Relaxed surfaces of N9B9As8Si4Ge4 (P3m1)

Miller indices refer to the conventional cell with roughly a = 7.5 Å, c = 12.1 Å. A slab's termination, or an adsorbate's site, needn't be the most stable one. Unless it was free, the lattice is the bulk crystal's, which may come from another functional.

A (0001) slab (8 As, 9 B, 4 Ge, 9 N and 4 Si atoms), relaxed in r2SCAN with the first 8 atoms held:
34
Lattice="7.4819 0 0 -3.7409 6.4795 0 0 0 22.2502" pbc="T T F"
Ge 0 2.161 10.409
Ge 3.741 2.16 10.409
Ge -1.869 5.399 10.409
Ge 1.869 5.399 10.409
As 0 0 11.541
As 3.741 0 11.545
As -1.871 3.24 11.545
As 1.871 3.24 11.545
As 0 0 6.955
As 3.741 0 6.954
As -1.871 3.24 6.954
As 1.871 3.24 6.954
Si 0 2.16 8.006
Si 3.741 2.16 8.006
Si -1.87 5.399 8.006
Si 1.87 5.399 8.006
N 0 0 15.338
N 2.494 0 15.311
N 4.988 0 15.311
B 0 1.439 15.321
B 2.494 1.44 15.306
B 4.988 1.44 15.306
N -1.247 2.16 15.311
N 1.247 2.16 15.311
N 3.741 2.16 15.299
B -1.247 3.6 15.303
B 1.247 3.6 15.303
B 3.741 3.6 15.306
N -2.494 4.32 15.311
N 0 4.32 15.298
N 2.494 4.32 15.311
B -2.494 5.76 15.321
B 0 5.76 15.303
B 2.494 5.76 15.321

A (11-20) slab (24 As, 27 B, 12 Ge, 27 N and 12 Si atoms), relaxed in r2SCAN:
102
Lattice="12.1115 0 0 0 12.959 0 0 0 26.369" pbc="T T F"
N 1.21 0.312 7.07
B 0.87 12.065 7.352
As 8.048 2.869 7.567
As 2.972 2.89 7.659
Ge 6.714 0.945 7.752
B 0.553 9.674 8.201
N 0.426 11.073 8.213
B 0.961 0.99 8.337
Si 4.498 1.184 8.373
N 1.481 2.291 8.617
As 6.785 6.378 9.083
Ge 6.72 3.887 9.277
As 4.284 6.276 9.252
Si 4.514 10.268 9.309
As 8.068 12.571 9.307
N 0.22 0.303 9.447
N 0.269 8.944 9.411
Si 4.292 3.842 9.484
B 0.118 11.848 9.475
B 0.882 3.17 9.632
N 1.046 4.565 9.618
As 3.495 12.443 9.605
B 0.395 7.654 9.786
Ge 6.705 10.681 9.925
B 0.005 1.028 10.69
N 0.149 2.444 10.704
B 0.498 5.208 10.703
N 0.326 6.726 10.725
B 12.083 9.683 10.712
N 11.969 11.093 10.675
As 8.083 2.978 11.18
Si 4.632 0.695 11.329
Ge 7.045 0.764 11.26
As 8.148 9.307 11.284
As 3.542 9.357 11.341
Ge 6.905 7.187 11.414
As 3.484 2.795 11.45
Si 4.523 7.195 11.451
N 11.839 0.292 11.923
B 12.063 3.153 11.938
N 0.052 4.591 11.943
N 11.984 8.92 11.927
B 11.84 11.826 11.937
B 0.027 7.481 11.969
B 11.821 1.015 13.184
N 11.862 2.444 13.184
Si 4.606 3.95 13.184
Ge 7.006 3.93 13.184
B 0.003 5.29 13.184
As 3.399 6.027 13.184
As 8.199 6.071 13.184
N 12.081 6.757 13.184
B 11.889 9.654 13.184
Si 4.623 10.4 13.184
Ge 7.057 10.46 13.184
N 11.795 11.083 13.184
As 3.623 12.558 13.184
As 8.168 12.649 13.184
N 11.839 0.292 14.446
B 12.063 3.153 14.431
N 0.052 4.591 14.426
B 0.027 7.481 14.4
N 11.984 8.92 14.442
B 11.84 11.826 14.432
As 3.484 2.795 14.919
Si 4.523 7.195 14.918
Si 4.632 0.695 15.04
Ge 6.905 7.187 14.955
As 3.542 9.357 15.028
Ge 7.045 0.764 15.109
As 8.148 9.307 15.085
As 8.083 2.978 15.189
N 0.326 6.726 15.644
B 0.005 1.028 15.679
N 0.149 2.444 15.665
B 0.498 5.208 15.666
B 12.083 9.683 15.657
N 11.969 11.093 15.694
Ge 6.705 10.681 16.444
B 0.395 7.654 16.583
B 0.882 3.17 16.737
N 1.046 4.565 16.751
As 3.495 12.443 16.764
N 0.22 0.303 16.922
Si 4.292 3.842 16.885
B 0.118 11.848 16.894
N 0.269 8.944 16.958
Ge 6.72 3.887 17.092
As 4.284 6.276 17.117
Si 4.514 10.268 17.06
As 8.068 12.571 17.062
As 6.785 6.378 17.286
N 1.481 2.291 17.752
B 0.961 0.99 18.032
Si 4.498 1.184 17.996
B 0.553 9.674 18.168
N 0.426 11.073 18.156
Ge 6.714 0.945 18.617
As 2.972 2.89 18.71
As 8.048 2.869 18.802
B 0.87 12.065 19.017
N 1.21 0.312 19.299

A (01-13) slab (32 As, 36 B, 16 Ge, 36 N and 16 Si atoms), relaxed in r2SCAN with the first 71 atoms held:
136
Lattice="7.4819 0 0 -3.7409 22.9029 0 0 0 29.793" pbc="T T F"
B -1.247 21.677 11.569
B 1.247 21.677 11.569
B 3.741 21.677 11.57
Ge 0 12.979 11.912
Ge 3.741 12.98 11.912
As 0 15.412 12.093
As 3.741 15.414 12.09
Si 1.87 8.96 12.239
Si 5.612 8.96 12.239
N -3.741 22.899 12.33
N -1.248 22.899 12.33
N 1.248 22.899 12.33
As 0 7.485 12.564
As 3.741 7.487 12.56
B 1.246 0.606 12.711
B 3.741 0.607 12.711
B 6.236 0.606 12.711
N 1.247 1.829 13.472
N 3.741 1.83 13.472
N 6.235 1.829 13.472
Ge -1.872 15.73 13.626
Ge 1.872 15.73 13.626
As -1.87 18.164 13.803
As 1.87 18.164 13.803
B 0 2.44 13.853
B 2.493 2.44 13.853
B 4.988 2.44 13.853
Si 0 11.708 13.951
Si 3.741 11.709 13.953
As 1.87 10.235 14.277
As 5.611 10.235 14.277
N 0 3.663 14.614
N 2.494 3.663 14.614
N 4.988 3.663 14.614
B 1.247 4.273 14.995
B 3.741 4.274 14.996
B 6.234 4.273 14.995
Ge 0 18.48 15.339
Ge 3.741 18.478 15.338
As 0 20.914 15.516
As 3.741 20.912 15.52
Si -1.871 14.46 15.666
Si 1.871 14.46 15.666
N 1.248 5.496 15.756
N 3.741 5.495 15.757
N 6.234 5.496 15.756
As 0 12.987 15.986
As 3.741 12.984 15.99
B 0 6.106 16.137
B 2.495 6.106 16.137
B 4.987 6.106 16.137
N 0 7.329 16.898
N 2.494 7.328 16.898
N 4.988 7.328 16.898
Ge -1.869 21.23 17.052
Ge 1.869 21.23 17.052
As 1.87 0.761 17.229
As 5.611 0.761 17.229
B -1.247 7.94 17.28
B 1.247 7.94 17.28
B 3.741 7.939 17.279
Si 0 17.208 17.379
Si 3.741 17.208 17.378
As -1.87 15.734 17.703
As 1.87 15.734 17.703
N -1.247 9.162 18.041
N 1.247 9.162 18.041
N 3.741 9.162 18.04
B 0 9.773 18.423
B 2.494 9.773 18.422
B 4.988 9.773 18.422
As 1.873 6.334 7.571
As 5.609 6.334 7.571
Ge 0 7.678 8.436
Ge 3.741 7.692 8.438
As 0 10.096 8.468
As 3.741 10.116 8.463
N 3.741 14.848 9.224
B -2.533 15.553 9.342
B 2.533 15.553 9.342
N -1.291 14.814 9.545
N 1.291 14.814 9.545
B 0 15.48 9.509
N -2.493 17.023 9.488
N 0 16.976 9.5
N 2.493 17.023 9.488
B -1.243 17.701 9.704
B 1.243 17.701 9.704
B 3.741 17.722 9.692
As 1.873 5.106 9.83
As 5.609 5.106 9.83
Ge 1.869 10.331 10.054
Ge 5.612 10.331 10.054
As -1.816 13.035 10.246
As 1.816 13.035 10.246
N -1.243 19.08 10.203
N 1.243 19.08 10.203
N 3.741 19.091 10.203
Si 0 6.478 10.43
Si 3.741 6.484 10.428
B -2.492 19.745 10.521
B 0 19.743 10.525
B 2.492 19.745 10.521
N -2.493 21.042 11.194
N 0 21.04 11.198
N 2.493 21.042 11.194
Ge 0 1.033 18.792
Ge 3.741 1.032 18.792
B 0 13.982 18.772
B 2.455 13.979 18.854
B 5.027 13.979 18.854
N 0 11.107 19.018
N 2.5 11.135 18.978
N 4.982 11.135 18.978
B 3.741 11.862 19.048
As 0 3.524 19.125
As 3.741 3.522 19.127
B -1.244 11.824 19.087
B 1.244 11.824 19.087
N -1.24 13.291 19.083
N 1.24 13.291 19.083
N 3.741 13.378 19.067
Si -1.87 19.934 19.071
Si 1.87 19.934 19.071
As 0 18.465 19.404
As 3.741 18.469 19.399
Ge 1.87 2.992 20.575
Ge 5.612 2.992 20.575
Si 0 22.636 20.853
Si 3.741 22.636 20.854
As -1.87 21.155 21.1
As 1.87 21.155 21.1
Si 1.869 2.354 22.777
Si 5.612 2.354 22.777
As 0 0.837 22.946
As 3.741 0.838 22.944

A (10-13) slab (32 As, 36 B, 16 Ge, 36 N and 16 Si atoms), relaxed in r2SCAN with the first 71 atoms held:
136
Lattice="7.4819 0 0 3.7409 22.9029 0 0 0 29.793" pbc="T T F"
B 2.494 7.623 11.562
B 4.988 7.623 11.562
B 7.482 7.622 11.562
Si 3.741 16.282 11.843
Si 7.482 16.281 11.843
As 3.741 13.892 12.093
As 7.482 13.89 12.09
Ge 5.61 20.301 12.17
Ge 9.353 20.301 12.17
N 2.493 6.401 12.323
N 4.988 6.401 12.323
N 7.482 6.401 12.323
As 3.741 21.819 12.564
As 7.482 21.817 12.56
B 1.246 5.79 12.703
B 3.741 5.79 12.704
B 6.236 5.79 12.703
N 1.247 4.568 13.465
N 3.741 4.568 13.466
N 6.235 4.568 13.465
Si 5.612 13.531 13.557
Si 9.351 13.531 13.557
B 2.493 3.956 13.846
B 4.988 3.956 13.846
B 7.482 3.957 13.846
As 1.87 11.14 13.803
As 5.611 11.14 13.803
Ge 3.741 17.553 13.882
Ge 7.482 17.552 13.883
As 5.611 19.07 14.277
As 9.352 19.07 14.277
N 2.494 2.734 14.608
N 4.988 2.734 14.608
N 7.482 2.735 14.608
B 1.247 2.123 14.988
B 3.741 2.123 14.988
B 6.234 2.123 14.988
Si 3.741 10.781 15.269
Si 7.482 10.783 15.269
As 3.741 8.39 15.516
As 7.482 8.393 15.52
Ge 5.613 14.802 15.597
Ge 9.351 14.802 15.597
N 1.248 0.902 15.75
N 3.741 0.901 15.749
N 6.234 0.902 15.75
As 3.741 16.318 15.987
As 7.482 16.32 15.99
B 2.495 0.291 16.13
B 4.987 0.291 16.13
B 7.482 0.291 16.13
N 3.741 21.972 16.893
N 6.235 21.972 16.892
N 8.729 21.972 16.892
Si 1.871 8.032 16.983
Si 5.61 8.032 16.983
As 1.87 5.641 17.229
As 5.611 5.641 17.229
Ge 3.741 12.053 17.31
Ge 7.482 12.054 17.309
B 4.988 21.36 17.273
B 7.482 21.36 17.272
B 9.975 21.36 17.273
As 5.611 13.57 17.703
As 9.352 13.57 17.703
N 4.988 20.138 18.034
N 7.482 20.138 18.034
N 9.976 20.138 18.034
B 3.741 19.526 18.415
B 6.234 19.527 18.415
B 8.729 19.527 18.415
As 5.614 22.566 7.435
As 9.35 22.566 7.435
Si 3.741 21.428 8.422
Si 7.482 21.415 8.424
As 7.482 19.061 8.544
As 3.741 19.08 8.551
N 7.482 14.445 9.211
B 6.272 13.743 9.319
B 8.692 13.743 9.319
As 1.873 1.215 9.485
As 5.609 1.215 9.485
N 3.741 12.315 9.478
N 6.234 12.271 9.468
N 8.73 12.271 9.468
B 3.741 13.812 9.473
N 2.452 14.474 9.51
N 5.03 14.474 9.51
B 2.498 11.593 9.685
B 4.984 11.593 9.685
B 7.482 11.573 9.674
Si 5.613 18.84 10.047
Si 9.351 18.84 10.047
N 2.498 10.216 10.19
N 4.984 10.216 10.19
N 7.482 10.206 10.191
As 5.561 16.263 10.28
As 9.402 16.263 10.28
Ge 3.741 22.773 10.327
Ge 7.482 22.767 10.324
B 3.741 9.554 10.513
B 6.233 9.552 10.51
B 8.731 9.552 10.51
N 3.741 8.26 11.19
N 6.234 8.257 11.186
N 8.73 8.257 11.186
Si 3.741 5.236 18.668
Si 7.482 5.231 18.666
B 3.741 15.321 18.745
As 3.741 2.876 18.803
As 7.482 2.869 18.797
B 6.198 15.32 18.831
B 8.766 15.32 18.831
Ge 1.87 9.299 19.022
Ge 5.612 9.299 19.022
B 7.482 17.437 19.037
N 3.741 18.191 19.006
N 6.241 18.164 18.968
N 8.723 18.164 18.968
N 7.482 15.923 19.051
N 4.981 16.007 19.061
N 9.982 16.007 19.061
B 4.985 17.474 19.072
B 9.978 17.474 19.072
As 3.741 10.821 19.428
As 7.482 10.819 19.423
Si 1.87 2.35 20.236
Si 5.612 2.35 20.236
Ge 3.741 6.545 20.71
Ge 7.482 6.542 20.709
As 1.87 8.068 21.135
As 5.612 8.068 21.135
Ge 1.869 4.085 21.741
Ge 5.612 4.085 21.741
As 3.741 5.186 22.82
As 7.482 5.187 22.822
